Relaxed structures from a DFT study of the ligand transfer F* + SiCl4 → Cl* + SiFCl3, which hands Cl to a top Zn atom (originally bonded to 5 F) on ZnF2(110)

They can include metastable forms and reference structures, such as a clean host or a free molecule. Learned potentials proposed many of the starting structures, and made any amorphous part.

A slab (Cl4F96SiZn48), relaxed in r2SCAN+rVV10 with the first 40 atoms held:
149
Lattice="13.2354 0 0 6.6177 12.4841 0 0 0 27.5" pbc="T T F"
F 0.038 0 6
F 6.654 0 6
F 6.655 3.121 6
F 13.273 3.121 6
F 6.655 6.242 6
F 13.272 6.242 6
F 6.656 9.364 6
F 13.272 9.363 6
F 4.474 1.561 6.997
F 11.092 1.561 6.997
F 4.474 4.682 6.997
F 11.091 4.682 6.997
F 4.474 7.803 6.997
F 11.091 7.803 6.997
F 11.091 10.924 6.997
F 17.709 10.924 6.997
Zn 6.56 1.561 7.133
Zn 13.178 1.561 7.133
Zn 6.56 4.682 7.133
Zn 13.178 4.682 7.133
Zn 6.56 7.803 7.133
Zn 13.178 7.803 7.133
Zn 6.56 10.924 7.133
Zn 13.178 10.924 7.133
F 2.024 1.561 7.246
F 8.642 1.561 7.245
F 8.642 4.682 7.246
F 15.259 4.682 7.246
F 8.642 7.803 7.246
F 15.259 7.803 7.245
F 8.642 10.924 7.246
F 15.259 10.924 7.246
Zn 3.267 0 7.311
Zn 9.885 0 7.311
Zn 3.267 3.121 7.311
Zn 9.884 3.121 7.311
Zn 9.884 6.242 7.311
Zn 16.502 6.242 7.311
Zn 9.884 9.363 7.311
Zn 16.502 9.363 7.311
F 6.462 0.001 8.559
F 13.078 0.001 8.559
F 6.463 3.122 8.56
F 13.08 3.122 8.559
F 6.463 6.242 8.56
F 13.08 6.243 8.559
F 6.462 9.363 8.559
F 13.079 9.363 8.559
F 3.41 0.001 9.262
F 10.025 0.013 9.263
F 3.407 3.12 9.264
F 10.018 3.134 9.275
F 3.407 6.244 9.264
F 10.018 6.23 9.275
F 10.025 9.352 9.263
F 16.645 9.362 9.262
F 1.326 1.559 10.435
F 7.939 1.561 10.446
F 14.561 4.682 10.435
F 7.939 7.803 10.447
F 14.561 7.805 10.436
F 7.941 10.926 10.433
F 14.558 10.922 10.432
F 7.941 4.682 10.461
Zn 9.929 10.923 10.543
Zn 16.547 10.926 10.543
Zn 0.001 0.001 10.559
Zn 6.62 -0.001 10.558
Zn 3.312 1.561 10.557
Zn 9.928 1.574 10.57
Zn 6.62 3.121 10.557
Zn 13.238 3.121 10.555
Zn 3.311 4.682 10.554
Zn 9.929 4.682 10.61
Zn 6.619 6.243 10.557
Zn 13.237 6.243 10.555
Zn 9.928 7.789 10.57
Zn 16.547 7.803 10.557
Zn 6.621 9.365 10.559
Zn 13.237 9.363 10.559
F 5.297 1.559 10.677
F 11.918 1.561 10.683
F 5.296 4.682 10.673
F 11.92 4.682 10.687
F 5.297 7.806 10.677
F 11.918 7.803 10.682
F 11.916 10.923 10.675
F 18.534 10.925 10.675
F 3.218 -0.001 11.85
F 9.83 9.374 11.837
F 16.453 9.365 11.849
F 16.449 12.474 11.837
F 3.221 3.123 11.853
F 9.833 3.11 11.89
F 16.457 6.241 11.853
F 9.834 6.255 11.889
F 6.748 3.119 12.558
F 13.422 3.111 12.552
F 6.747 6.245 12.559
F 13.421 6.252 12.552
F 6.766 9.374 12.562
F 13.404 9.369 12.561
F 6.784 12.479 12.561
F 13.383 12.474 12.56
Zn 3.362 0.006 13.799
Zn 3.352 3.123 13.802
F 11.242 4.681 13.777
Zn 3.358 6.241 13.802
Zn 9.971 9.379 13.782
Zn 16.593 9.358 13.799
Zn 16.591 12.469 13.783
F 11.23 1.527 13.853
F 4.601 1.567 13.886
Zn 9.987 3.115 13.871
F 4.599 4.681 13.903
Zn 9.99 6.249 13.87
F 4.602 7.8 13.887
F 11.229 7.838 13.853
F 11.22 10.931 13.88
F 17.837 10.915 13.883
Zn 6.684 1.555 13.977
Zn 13.302 1.557 13.974
Zn 6.683 4.682 13.968
Zn 13.296 4.682 13.958
Zn 6.684 7.809 13.978
Zn 13.302 7.807 13.975
Zn 6.682 10.926 13.994
Zn 13.299 10.922 13.993
F 8.756 1.526 14.076
F 2.151 1.561 14.127
F 8.753 4.683 14.095
F 15.383 4.683 14.12
F 8.756 7.836 14.075
F 15.387 7.8 14.127
F 8.767 10.937 14.126
F 15.383 10.914 14.124
F 6.586 0.001 15.129
F 13.21 0.005 15.131
F 6.608 3.119 15.12
F 13.214 3.124 15.111
F 6.604 6.245 15.12
F 13.212 6.24 15.111
F 6.594 9.363 15.13
F 13.212 9.359 15.13
Cl 10.332 3.019 16.489
Cl 10.334 6.349 16.488
Si 9.681 4.685 17.492
Cl 7.696 4.687 17.648
Cl 10.577 4.685 19.292

A slab (Cl4F96SiZn48), relaxed in r2SCAN+rVV10 with the first 40 atoms held:
149
Lattice="13.2354 0 0 6.6177 12.4841 0 0 0 27.5" pbc="T T F"
F 0.038 0 6
F 6.654 0 6
F 6.655 3.121 6
F 13.273 3.121 6
F 6.655 6.242 6
F 13.272 6.242 6
F 6.656 9.364 6
F 13.272 9.363 6
F 4.474 1.561 6.997
F 11.092 1.561 6.997
F 4.474 4.682 6.997
F 11.091 4.682 6.997
F 4.474 7.803 6.997
F 11.091 7.803 6.997
F 11.091 10.924 6.997
F 17.709 10.924 6.997
Zn 6.56 1.561 7.133
Zn 13.178 1.561 7.133
Zn 6.56 4.682 7.133
Zn 13.178 4.682 7.133
Zn 6.56 7.803 7.133
Zn 13.178 7.803 7.133
Zn 6.56 10.924 7.133
Zn 13.178 10.924 7.133
F 2.024 1.561 7.246
F 8.642 1.561 7.245
F 8.642 4.682 7.246
F 15.259 4.682 7.246
F 8.642 7.803 7.246
F 15.259 7.803 7.245
F 8.642 10.924 7.246
F 15.259 10.924 7.246
Zn 3.267 0 7.311
Zn 9.885 0 7.311
Zn 3.267 3.121 7.311
Zn 9.884 3.121 7.311
Zn 9.884 6.242 7.311
Zn 16.502 6.242 7.311
Zn 9.884 9.363 7.311
Zn 16.502 9.363 7.311
F 6.459 0 8.559
F 13.077 0.001 8.559
F 6.461 3.122 8.559
F 13.079 3.121 8.558
F 6.461 6.242 8.56
F 13.079 6.242 8.558
F 6.461 9.362 8.559
F 13.078 9.363 8.558
F 3.414 0.001 9.262
F 10.031 0 9.262
F 3.411 3.118 9.264
F 10.026 3.139 9.267
F 3.412 6.242 9.263
F 10.021 6.242 9.278
F 10.025 9.346 9.267
F 16.647 9.366 9.264
F 1.327 1.559 10.433
F 7.94 1.558 10.429
F 7.942 4.683 10.45
F 14.563 4.678 10.431
F 7.942 7.8 10.449
F 14.563 7.805 10.43
F 7.94 10.928 10.429
F 14.562 10.925 10.431
Zn 9.929 1.566 10.541
Zn 9.93 10.919 10.541
Zn 0.003 0.002 10.559
Zn 6.621 -0.001 10.559
Zn 3.313 1.559 10.56
Zn 6.624 3.12 10.557
Zn 13.239 3.12 10.556
Zn 3.313 4.68 10.555
Zn 9.93 4.697 10.596
Zn 6.62 6.242 10.558
Zn 13.24 6.242 10.553
Zn 9.93 7.787 10.596
Zn 16.549 7.804 10.555
Zn 6.624 9.364 10.555
Zn 13.239 9.364 10.555
Zn 16.549 10.925 10.558
F 5.3 1.56 10.684
F 11.918 1.561 10.679
F 5.299 4.678 10.679
F 11.921 4.682 10.688
F 5.3 7.805 10.679
F 11.92 7.802 10.687
F 11.918 10.924 10.68
F 18.535 10.925 10.683
F 9.829 0.005 11.847
F 9.82 3.105 11.845
F 16.455 6.242 11.85
F 9.819 9.379 11.844
F 9.829 12.48 11.848
F 3.219 3.122 11.854
F 9.833 6.242 11.914
F 16.454 9.363 11.853
F 13.433 6.242 12.546
F 0.165 0.003 12.562
F 6.786 -0.001 12.561
F 6.775 3.115 12.56
F 13.417 3.106 12.555
F 6.761 6.241 12.558
F 6.776 9.371 12.556
F 13.419 9.376 12.553
Zn 3.35 0.002 13.798
Zn 3.368 3.122 13.804
Zn 9.985 3.112 13.794
F 11.241 4.65 13.79
Zn 3.355 6.242 13.8
F 11.24 7.833 13.787
Zn 9.985 9.371 13.793
Zn 16.6 9.363 13.803
Zn 16.582 12.482 13.797
F 11.221 1.548 13.88
F 4.602 1.556 13.871
F 4.605 4.687 13.886
Zn 9.998 6.242 13.916
F 4.603 7.799 13.879
F 11.221 10.935 13.874
F 17.834 10.931 13.871
Zn 6.682 1.555 13.983
Zn 13.302 1.56 13.996
Zn 6.691 4.676 13.975
Zn 13.305 4.673 13.957
Zn 6.689 7.809 13.967
Zn 13.304 7.808 13.957
Zn 6.682 10.931 13.977
Zn 13.3 10.92 13.989
F 2.154 1.567 14.129
F 8.766 1.559 14.13
F 8.767 4.652 14.11
F 15.39 4.679 14.123
F 8.765 7.833 14.102
F 15.389 7.805 14.125
F 8.767 10.925 14.129
F 15.386 10.917 14.128
F 6.568 3.116 15.122
F 13.202 3.129 15.121
F 6.619 6.246 15.11
F 13.208 6.24 15.094
F 6.558 9.37 15.113
F 13.198 9.354 15.118
F 13.212 12.48 15.125
F 19.845 12.482 15.131
Cl 10.594 6.251 16.444
Cl 7.903 4.657 17.531
Cl 7.97 7.998 17.457
Si 9.009 6.312 17.778
Cl 9.85 6.335 19.612

A slab (Cl4F96SiZn48), relaxed in r2SCAN+rVV10 with the first 40 atoms held:
149
Lattice="13.2354 0 0 6.6177 12.4841 0 0 0 27.5" pbc="T T F"
F 0.038 0 6
F 6.654 0 6
F 6.655 3.121 6
F 13.273 3.121 6
F 6.655 6.242 6
F 13.272 6.242 6
F 6.656 9.364 6
F 13.272 9.363 6
F 4.474 1.561 6.997
F 11.092 1.561 6.997
F 4.474 4.682 6.997
F 11.091 4.682 6.997
F 4.474 7.803 6.997
F 11.091 7.803 6.997
F 11.091 10.924 6.997
F 17.709 10.924 6.997
Zn 6.56 1.561 7.133
Zn 13.178 1.561 7.133
Zn 6.56 4.682 7.133
Zn 13.178 4.682 7.133
Zn 6.56 7.803 7.133
Zn 13.178 7.803 7.133
Zn 6.56 10.924 7.133
Zn 13.178 10.924 7.133
F 2.024 1.561 7.246
F 8.642 1.561 7.245
F 8.642 4.682 7.246
F 15.259 4.682 7.246
F 8.642 7.803 7.246
F 15.259 7.803 7.245
F 8.642 10.924 7.246
F 15.259 10.924 7.246
Zn 3.267 0 7.311
Zn 9.885 0 7.311
Zn 3.267 3.121 7.311
Zn 9.884 3.121 7.311
Zn 9.884 6.242 7.311
Zn 16.502 6.242 7.311
Zn 9.884 9.363 7.311
Zn 16.502 9.363 7.311
F 6.467 0.001 8.558
F 13.085 0 8.559
F 6.469 3.123 8.56
F 13.085 3.121 8.559
F 6.467 6.242 8.56
F 13.084 6.243 8.56
F 6.469 9.362 8.56
F 13.085 9.364 8.559
F 3.396 0.002 9.263
F 10.014 -0.001 9.262
F 3.392 3.119 9.265
F 10.01 3.14 9.267
F 3.393 6.242 9.265
F 10.002 6.242 9.278
F 10.01 9.346 9.267
F 16.627 9.366 9.265
F 7.937 1.561 10.448
F 7.937 10.924 10.45
F 1.32 1.562 10.457
Zn 9.926 1.564 10.54
F 7.935 4.687 10.482
F 14.553 4.682 10.457
F 7.935 7.799 10.48
F 14.553 7.802 10.456
Zn 9.926 10.921 10.543
F 14.555 10.923 10.456
Zn 6.616 0.002 10.559
Zn 13.233 -0.001 10.561
Zn 3.306 1.56 10.562
Zn 6.613 3.12 10.559
Zn 13.228 3.121 10.559
Zn 3.303 4.681 10.557
Zn 9.922 4.698 10.598
Zn 6.603 6.243 10.558
Zn 13.226 6.243 10.562
Zn 9.922 7.788 10.596
Zn 16.538 7.804 10.557
Zn 6.613 9.365 10.56
Zn 13.228 9.364 10.557
Zn 16.541 10.925 10.562
F 5.29 1.557 10.661
F 11.914 1.557 10.663
F 5.287 4.676 10.657
F 11.913 4.681 10.672
F 5.287 7.809 10.656
F 11.913 7.804 10.67
F 11.914 10.928 10.662
F 18.526 10.928 10.664
F 9.859 3.103 11.844
F 9.858 9.381 11.846
F 9.843 0.005 11.85
F 3.223 3.123 11.859
F 9.89 6.245 11.917
F 16.463 6.242 11.855
F 16.458 9.362 11.859
F 9.843 12.481 11.852
F 0.132 0 12.565
F 6.751 0.002 12.564
F 6.715 3.101 12.558
F 13.362 3.119 12.563
F 6.678 6.244 12.555
F 13.364 6.242 12.566
F 6.72 9.382 12.56
F 13.361 9.365 12.56
Zn 3.356 0.003 13.804
Zn 3.339 3.124 13.811
Zn 9.96 3.109 13.796
Zn 3.341 6.242 13.806
Zn 9.96 9.375 13.799
Zn 16.576 9.362 13.811
Zn 16.591 12.482 13.802
F 4.587 1.567 13.91
F 11.212 1.556 13.908
F 4.58 4.684 13.926
F 11.203 4.653 13.943
Zn 9.963 6.242 13.923
F 4.581 7.801 13.928
F 11.204 7.831 13.947
F 11.212 10.928 13.908
F 17.824 10.919 13.911
Zn 6.669 1.565 13.999
Zn 13.291 1.553 13.987
F 8.719 4.644 13.959
Zn 6.659 4.679 13.969
Zn 13.276 4.675 13.984
Zn 6.662 7.806 13.974
F 8.722 7.839 13.976
Zn 13.278 7.812 13.981
Zn 6.67 10.921 13.999
Zn 13.292 10.935 13.981
F 8.754 1.549 14.111
F 2.137 1.558 14.104
F 15.362 4.686 14.105
F 15.364 7.8 14.104
F 8.755 10.936 14.112
F 15.373 10.929 14.1
F 6.587 0.003 15.133
F 6.603 3.131 15.131
F 13.249 3.112 15.131
F 6.651 6.24 15.119
F 13.193 6.245 15.119
F 6.6 9.356 15.132
F 13.262 9.378 15.124
F 19.829 12.482 15.134
Cl 9.473 6.183 16.49
Cl 12.044 7.98 17.542
Cl 12.164 4.639 17.652
Si 11.029 6.279 17.856
Cl 10.146 6.305 19.67
